Relaxed structures: amorphous As36S64

A learned potential made each cell by melting and quenching, and DFT then relaxed it at 0 K.

A cell of the glass, with its volume free (As36S64), relaxed in r2SCAN+rVV10:
100
Lattice="13.8684 0 0 0 13.8684 0 0 0 13.8684" pbc="T T T"
S 1.405 7.138 0.203
S 8.468 1.675 0.264
As 13.1 6.531 0.28
S 3.327 9.676 0.566
S 10.888 12.412 0.568
As 9.373 10.783 0.933
S 13.646 4.42 1.014
S 13.742 10.383 0.981
S 0.801 0.911 1.605
As 6.926 4.289 1.814
As 2.863 0.142 1.92
S 7.533 6.475 1.979
S 11.157 1.788 2.132
S 3.967 2.091 2.272
As 10.396 3.901 2.495
S 5.766 1.255 2.791
S 10.247 9.813 2.821
S 2.414 5.436 2.899
As 0.316 4.682 3.246
S 8.703 13.05 3.151
S 8.352 3.462 3.394
S 13.206 6.73 3.532
As 0.007 10.12 3.477
S 1.716 8.715 3.613
As 3.217 10.43 3.736
As 10.328 0.697 3.932
S 1.358 11.834 3.908
S 11.792 12.817 3.871
S 4.527 7.442 3.955
As 8.348 6.419 4.121
As 9.933 11.501 4.302
S 11.324 4.032 4.551
S 7.67 8.559 4.703
S 5.973 1.484 4.822
As 3.442 5.662 4.929
As 11.521 6.248 4.979
S 13.463 1.294 5.318
S 6.751 5.511 5.499
As 5.503 13.27 5.578
As 5.917 7.635 5.764
S 3.882 10.308 5.891
S 3.347 13.745 6.092
S 2.198 3.061 6.273
S 2.189 6.88 6.416
As 13.275 13.25 6.542
S 12.824 5.67 6.738
As 2.488 11.801 6.889
As 0.223 2.357 7.254
S 11.164 13.735 7.279
S 12.624 9.454 7.412
S 9.669 6.593 7.451
S 10.481 3.17 7.623
S 6.059 13.859 7.702
As 3.676 3.708 7.846
As 10.187 10.585 7.788
S 7.972 13.241 7.955
S 0.664 0.343 8.228
S 7.769 11.19 8.177
As 11.286 5.248 8.338
As 2.888 6.109 8.43
As 8.046 5.531 8.687
S 11.044 12.416 8.825
S 3.528 11.576 8.904
As 12.063 8.275 9.114
S 0.75 5.799 9.185
S 6.575 7.243 9.174
S 9.505 2.596 9.327
As 2.425 9.65 9.366
S 2.72 2.795 9.663
S 10.131 9.427 9.7
S 6.101 3.603 10.332
S 0.62 10.709 10.29
S 10.704 1.348 10.437
S 13.393 3.126 10.504
S 8.984 5.74 10.772
S 5.747 12.845 10.765
S 13.472 9.056 10.896
As 6.964 10.908 10.942
As 4.479 2.256 11.141
S 3.718 8.897 11.068
As 7.583 7.493 11.211
As 0.701 4.922 11.291
As 4.809 5.272 11.275
As 7.572 0.144 11.397
S 8.778 12.09 11.594
As 11.715 2.719 11.948
S 12.656 5.991 12.003
As 4.071 10.699 12.536
S 1.791 13.409 12.546
S 6.11 6.475 12.653
S 4.06 3.74 12.808
S 12.563 0.813 12.917
As 0.815 1.473 13.219
S 6.176 10.421 13.157
As 12.078 10.981 13.176
As 1.356 9.296 13.429
S 10.532 9.375 13.387
S 3.501 0.044 13.518
S 6.855 0.551 13.549
S 8.128 3.665 13.787

A cell of the glass, with its volume free (As36S64), relaxed in r2SCAN+rVV10:
100
Lattice="13.8028 0 0 0 13.8028 0 0 0 13.8028" pbc="T T T"
S 9.315 2.892 0.076
S 7.466 8.436 0.147
S 3.141 3.416 0.167
S 3.659 10.387 0.216
As 1.357 8.136 0.691
S 13.758 6.371 0.847
S 10.042 6.377 0.876
As 5.249 3.442 1.041
S 8.61 12.261 1.114
S 10.668 8.236 1.387
S 0.382 10.025 1.551
As 2.094 13.489 1.621
As 8.677 9.214 1.94
S 0.61 1.41 1.974
As 12.557 12.554 1.972
S 4.674 6.768 2.055
As 5.703 13.27 2.302
S 11.147 0.493 2.353
As 6.859 6.168 2.431
S 3.846 0.851 2.549
S 7.1 1.166 2.857
S 1.827 7.676 3.113
As 9.595 12.805 3.091
S 11.167 11.138 3.173
S 7.8 7.898 3.537
As 1.105 9.695 3.714
S 3.177 10.686 3.872
As 1.193 1.411 4.206
As 4.285 6.598 4.298
S 6.215 5.341 4.445
S 6.063 12.339 4.368
S 3.015 4.782 4.721
S 0.715 12.994 4.735
S 8.569 3.109 4.872
S 11.688 7.821 4.95
As 7.24 0.392 5.001
As 2.935 12.563 5.12
S 13.197 2.381 5.255
As 1.177 5.749 5.731
S 5.538 1.709 5.847
S 9.037 9.967 5.768
As 11.312 9.837 6.05
S 10.581 0.476 6.294
S 1.835 7.863 6.271
As 6.918 3.352 6.458
As 10.083 2.704 6.555
As 11.771 6.751 6.915
S 6.052 8.041 6.929
S 1.993 1.835 7.068
S 9.645 5.839 7.087
As 13.586 1.141 7.184
S 2.928 11.699 7.269
S 7.7 12.595 7.632
S 6.1 9.942 7.656
S 1.54 5.176 7.927
As 8.353 10.439 7.878
S 8.364 2.342 8.027
S 4.205 13.082 8.045
S 11.359 8.693 8.057
S 11.206 11.921 8.158
As 4.762 6.687 8.3
As 9.621 13.659 8.284
As 1.347 7.362 8.47
S 12.9 2.672 8.745
S 0.125 10.547 8.692
As 2.857 0.96 8.936
As 8.88 6.931 8.897
S 4.536 2.469 9.106
S 0.759 12.435 9.237
S 3.357 8.081 9.323
S 7.417 5.299 9.575
As 12.033 10.881 10.025
As 11.533 1.49 10.181
S 5.954 6.577 10.222
S 10.602 6.577 10.414
S 10.238 3.355 10.491
S 3.243 11.324 10.912
S 13.361 12.6 10.931
S 7.99 0.612 11.037
As 7.465 12.294 11
S 4.709 2.258 11.137
S 1.48 3.902 11.165
S 1.189 5.929 11.225
S 10.024 8.141 11.614
S 9.46 11.453 11.836
As 3.655 4.185 11.938
As 4.92 10.329 12.117
S 12.397 1.749 12.273
S 0.163 8.683 12.306
As 7.508 2.86 12.448
As 13.137 6.648 12.489
As 11.07 3.605 12.586
As 2.024 11.459 12.798
S 6.078 12.135 12.788
As 8.665 6.828 12.917
S 2.451 13.697 13.219
S 6.244 4.793 13.341
As 10.016 13.107 13.309
S 11.93 11.926 13.673
S 6.145 1.608 13.762

A cell of the glass, with its volume free (As36S64), relaxed in r2SCAN+rVV10:
100
Lattice="13.9705 0 0 0 13.9705 0 0 0 13.9705" pbc="T T T"
S 1.111 5.054 0.135
As 5.743 2.256 0.252
S 4.306 7.617 0.444
As 13.415 9.945 0.36
S 5.721 12.921 0.41
As 12.447 0.369 0.58
As 13.617 6.708 0.618
As 5.354 10.658 0.646
S 1.091 8.469 0.996
S 8.962 11.222 1.307
As 12.013 3.761 1.415
S 0.042 11.764 1.613
S 3.341 10.898 1.686
S 5.47 3.817 1.866
S 3.084 1.216 1.992
S 10.455 6.811 2.095
S 6.119 13.334 2.349
As 8.933 5.168 2.441
S 13.546 2.592 2.636
S 10.339 3.438 2.949
S 10.499 0.018 2.98
As 3.865 2.943 3.294
As 9.98 11.773 3.29
As 4.069 13.731 3.412
S 0.303 5.73 3.506
S 12.506 8.914 3.535
S 3.461 7.947 3.726
As 3.883 10.218 3.749
As 8.613 0.61 4.123
As 10.529 7.93 4.079
As 6.268 6.01 4.269
As 13.301 3.915 4.489
S 8.443 5.509 4.642
S 1.897 10.867 4.582
S 4.889 1.464 4.691
S 8.386 12.377 4.805
As 13.588 7.455 4.929
S 12.8 11.98 5.096
S 6.24 7.911 5.526
As 0.404 13.638 5.489
S 1.209 3.183 5.586
S 11.596 6.579 5.575
S 4.178 7.934 5.649
S 5.554 4.515 5.812
S 9.644 1.627 5.881
S 4.69 12.046 6.449
S 12.873 0.864 6.654
As 3.566 5.218 6.791
As 2.619 11.034 6.782
S 12.072 11.269 6.822
As 7.693 1.977 6.996
S 13.473 9.732 7.228
S 5.74 10.604 7.386
S 1.405 12.874 7.377
As 0.327 2.381 7.539
As 9.53 13.096 7.903
S 7.373 13.885 7.901
S 12.438 3.625 7.975
S 0.366 6.35 8.018
S 3.724 3.475 8.274
S 4.211 6.65 8.43
S 8.767 2.987 8.725
S 8.987 11.147 8.933
S 11.308 8.148 9.013
S 0.954 7.815 9.291
As 13.142 9.34 9.44
S 5.485 11.017 9.444
As 4.07 13.805 9.382
As 13.004 5.18 9.489
S 3.52 11.51 9.612
S 10.451 13.933 9.812
As 4.173 4.983 9.949
As 6.914 2.74 10.013
S 6.481 4.916 10.248
S 8.193 8.014 10.242
S 2.347 0.876 10.429
S 0.608 4.127 10.725
As 10.203 11.88 10.73
As 10.26 7.341 10.913
S 5.15 7.588 11.324
S 5.341 13.877 11.254
S 8.219 2.279 11.907
As 1.246 5.939 11.981
S 8.322 12.178 12.056
S 13.27 7.08 12.29
As 7.962 8.869 12.335
As 3.514 0.696 12.376
S 10.258 8.961 12.516
S 0.356 10.872 12.465
As 3.459 8.56 12.561
S 4.357 10.687 12.611
S 4.15 2.879 12.676
As 5.682 6.253 13.101
S 0.287 0.417 13.187
S 11.3 12.871 13.25
S 7.536 3.432 13.413
S 7.78 6.923 13.579
S 11.573 2.296 13.731
As 1.325 12.466 13.799
As 9.143 13.1 13.956

A cell of the glass, with its volume free (As36S64), relaxed in r2SCAN+rVV10:
100
Lattice="13.8678 0 0 0 13.8678 0 0 0 13.8678" pbc="T T T"
S 2.903 5.241 0.471
S 7.899 12.848 0.494
S 8.443 7.158 0.615
As 6.348 6.106 0.782
S 5.074 8.321 0.751
S 11.808 8.724 0.802
As 0.08 9.627 0.835
S 3.973 2.242 1.179
S 7.374 3.855 1.259
As 11.148 4.925 1.339
S 2.653 12.149 1.572
As 2.237 7.069 1.67
S 10.236 3.02 2.083
S 9.535 6.446 2.129
S 13.465 13.072 2.111
As 9.133 13.743 2.23
As 3.381 4.041 2.354
S 0.153 6.371 2.36
S 10.533 11.942 2.384
As 4.786 12.123 2.409
As 5.673 1.448 2.532
S 1.349 3.157 2.874
As 12.233 2.391 3.016
S 6.018 6.244 3.002
S 7.981 9.791 2.971
As 1.658 13.469 3.134
As 7.36 4.413 3.391
S 4.397 10.312 3.695
As 1.341 10.038 3.939
As 12.13 12.723 3.874
S 7.694 13.151 3.858
S 4.508 13.845 3.886
As 0.662 4.95 4.084
S 12.922 9.681 4.064
S 5.773 2.878 4.23
As 6.305 9.211 4.393
S 11.32 0.947 4.491
S 12.433 4.149 4.465
As 8.737 11.222 4.547
S 1.485 12.068 4.962
S 1.729 8.63 5.715
S 9.325 6.247 5.762
S 7.063 10.571 6.001
As 1.911 1.016 6.319
S 12.708 7.175 6.259
As 12.752 9.451 6.322
As 3.915 8.612 6.492
S 2.911 3.031 6.562
S 10.465 9.453 6.614
S 9.524 4.442 6.681
S 3.862 6.351 6.769
As 9.647 13.344 7.006
S 6.22 0.361 7.05
S 4.811 12.765 7.175
As 10.675 7.297 7.291
S 6.214 3.886 7.601
S 11.761 12.92 7.641
S 0.211 1.636 7.685
S 0.101 4.788 7.882
As 3.169 0.012 8.263
S 9.136 1.326 8.309
As 1.627 3.241 8.487
As 0.951 6.775 8.483
S 1.937 12.021 8.545
S 8.539 12.045 8.523
As 8.208 4.481 8.577
S 7.67 6.685 8.584
S 3.932 8.909 8.747
As 7.363 0.07 9.032
As 4.282 6.578 9.013
S 5.076 4.197 9.188
S 13.108 7.572 9.849
As 11.283 12.905 9.865
S 2.407 6.064 10.14
S 11.812 10.717 10.118
S 11.862 6.044 10.317
S 7.829 9.217 10.605
As 2.593 11.454 10.665
S 4.845 11.839 10.664
As 7.876 6.955 10.83
S 13.129 13.854 10.753
S 5.02 1.523 11.308
S 5.676 6.703 11.535
S 0.084 3.743 11.837
S 2.293 13.405 11.816
As 11.813 1.485 11.891
S 8.313 1.826 11.997
As 4.493 13.4 12.297
As 12.628 5.614 12.411
As 11.54 10.775 12.363
As 5.107 8.771 12.491
S 7.271 9.6 12.511
As 8.993 13.469 12.514
S 6.432 2.115 12.693
S 11.337 8.556 12.701
S 13.778 10.921 12.897
S 10.655 4.699 13.013
S 13.451 2.329 13.203
S 10.962 0.123 13.506
S 1.421 8.103 13.679

A cell of the glass, with its volume free (As36S64), relaxed in r2SCAN+rVV10:
100
Lattice="13.7885 0 0 0 13.7885 0 0 0 13.7885" pbc="T T T"
S 1.546 3.723 0.02
As 5.08 10.948 0.256
S 7.898 0.108 0.554
S 5.082 1.903 0.722
As 13.333 2.887 0.722
S 0.372 7.08 0.671
S 9.926 13.456 0.72
S 10.301 11.443 0.773
As 3.502 0.279 0.908
As 7.89 7.123 1.186
As 1.9 5.521 1.352
S 7.013 10.67 1.363
S 5.712 6.352 1.505
S 11.027 8.194 1.475
As 12.321 6.325 1.826
S 4.056 9.552 1.75
As 1.844 10.065 1.841
S 0.326 1.011 1.933
S 2.213 1.517 2.414
As 7.995 3.891 2.408
As 7.407 12.648 2.418
S 9.921 2.581 2.724
S 8.687 5.936 2.981
S 5.396 13.49 3.119
S 0.862 4.689 3.201
S 12.711 10.512 3.161
S 2.074 11.917 3.216
S 11.478 3.642 3.442
As 11.324 8.732 3.655
S 3.927 4.398 3.912
S 12.776 7.027 3.934
S 2.679 7.658 3.963
As 4.17 11.738 4.095
S 7.021 3.319 4.378
S 8.489 10.299 4.415
As 10.042 11.966 4.636
As 2.231 5.59 4.814
As 5.829 5.168 4.918
As 13.42 11.201 5.195
As 11.481 3.296 5.745
As 2.535 9.119 5.721
S 11.4 1.076 5.796
S 3.451 12.974 5.868
S 8.494 13.098 5.863
S 0.836 1.705 6.05
S 5.913 9.39 6.122
S 13.718 3.515 6.246
S 0.326 9.257 6.285
S 11.366 11.081 6.283
As 9.214 1.375 6.419
S 8.66 7.496 6.564
As 8.127 9.687 6.604
As 4.36 2.515 6.655
As 5.516 12.798 6.756
S 5.444 4.47 7.045
S 3.202 7.617 7.297
As 10.805 7.59 7.344
S 6.061 1.156 7.352
S 0.589 12.546 7.809
As 5.041 8.658 8.131
As 0.458 0.974 8.203
S 3.248 2.911 8.615
S 9.453 1.204 8.682
S 10.606 5.72 8.703
S 3.766 10.418 8.795
As 9.815 12.785 8.919
S 2.62 1.014 8.995
S 10.601 9.144 8.962
As 5.012 12.247 9.155
As 13.189 11.57 9.517
S 6.996 11.125 9.586
S 0.237 7.042 9.821
As 7.014 2.732 10.131
S 9.202 6.286 10.06
S 11.69 13.193 10.145
S 0.277 3.703 10.202
S 1.591 8.374 10.561
S 8.203 12.45 10.565
S 3.402 7.32 10.703
S 6.172 4.743 10.805
As 10.668 7.815 10.876
S 0.929 12.365 10.957
S 5.566 1.23 11.087
As 12.066 3.127 11.129
As 0.412 5.52 11.557
S 8.604 2.856 11.793
S 9.269 9.042 12.187
S 12.069 5.091 12.304
As 10.532 10.929 12.327
As 4.208 2.435 12.437
S 12.621 9.933 12.385
S 5.538 9.312 12.497
S 2.664 0.792 12.632
S 12.703 1.639 12.756
As 7.084 4.218 12.823
As 3.762 7.979 12.861
As 13.728 11.854 12.954
S 8.593 5.871 13.232
S 4.906 6.01 13.468
S 1.941 10.975 13.533

A cell of the glass, with its volume free (As36S64), relaxed in r2SCAN+rVV10:
100
Lattice="13.7783 0 0 0 13.7783 0 0 0 13.7783" pbc="T T T"
S 12.107 12.947 0.042
As 12.015 6.537 0.131
S 1.799 10.045 0.097
As 5.752 3.319 0.382
As 2.238 4.336 0.522
S 2.927 6.539 0.484
S 11.866 8.8 0.512
S 5.504 1.06 0.582
As 11.249 1.068 0.948
S 9.25 11.473 0.869
As 7.228 10.377 0.966
As 0.348 13.375 1.042
S 10.055 5.788 1.076
As 7.326 0.137 1.578
S 4.482 9.023 1.787
S 13.285 1.547 1.864
S 6.042 12.076 1.931
S 13.109 5.804 1.993
As 11.336 4.362 2.306
As 2.31 9.49 2.265
S 5.141 4.022 2.456
S 8.52 3.177 2.636
As 7.166 5.079 2.729
S 7.616 9.076 2.827
S 2.707 11.499 3.17
S 2.489 1.625 3.382
S 13.065 10.81 3.496
S 2.223 6.429 3.632
As 4.362 0.39 3.797
As 5.574 9.466 3.755
S 10.922 4.84 4.49
S 9.526 11.666 4.539
As 0.894 12.041 4.474
S 11.13 8.12 4.672
As 9.099 3.508 4.823
S 5.454 7.459 4.797
As 10.361 13.769 4.806
As 2.722 4.59 4.854
S 0.587 3.8 5.025
S 7.434 5.074 4.982
S 5.587 1.812 5.082
As 1.308 1.692 5.34
As 3.182 7.686 5.295
As 12.159 9.981 5.463
S 3.76 13.036 5.693
S 9.579 8.083 6.022
S 0.334 8.987 6.083
S 12.092 13.196 6.165
S 8.704 0.444 6.307
As 8.151 12.013 6.338
S 1.158 10.816 6.436
S 2.882 5.952 6.702
As 4.583 0.964 6.94
S 2.754 2.364 6.992
As 12.458 1.289 7.424
As 5.547 4.286 7.495
S 4.684 10.226 7.639
S 12.014 6.167 7.733
S 7.307 2.966 7.898
S 6.448 6.327 7.941
As 10.86 8.144 7.954
S 9.615 11.277 7.953
S 3.646 8.561 8.191
S 0.383 0.313 8.558
S 9.908 4.222 8.677
S 3.794 11.757 8.671
S 11.033 0.845 9.148
S 6.847 13.143 9.108
As 7.731 9.209 9.289
As 4.902 7.01 9.427
S 9.317 7.558 9.506
S 4.688 3.737 9.585
S 13.093 3.542 9.709
As 11.606 5.289 9.8
As 8.917 12.363 9.848
S 0.933 6.432 9.877
S 12.246 11.453 9.919
As 8.162 3.677 10.039
As 5.324 11.976 10.346
As 12.731 13.676 10.297
S 1.007 9.436 10.547
As 1.278 4.287 10.572
S 6.178 8.331 10.706
S 6.095 4.509 10.794
S 8.358 10.527 11.019
S 8.28 1.742 11.154
S 4.214 13.774 11.237
As 1.021 7.555 11.818
As 13.3 10.697 11.76
S 8.993 4.842 11.925
As 2.294 12.731 11.878
S 3.203 7.019 12.313
S 11.564 9.296 12.318
S 0.575 4.338 12.761
S 11.296 2.448 12.915
S 3.835 3.465 12.948
As 9.066 2.874 13.002
S 1.611 0.652 13.234
S 3.368 11.218 13.228
S 8.473 13.001 13.534
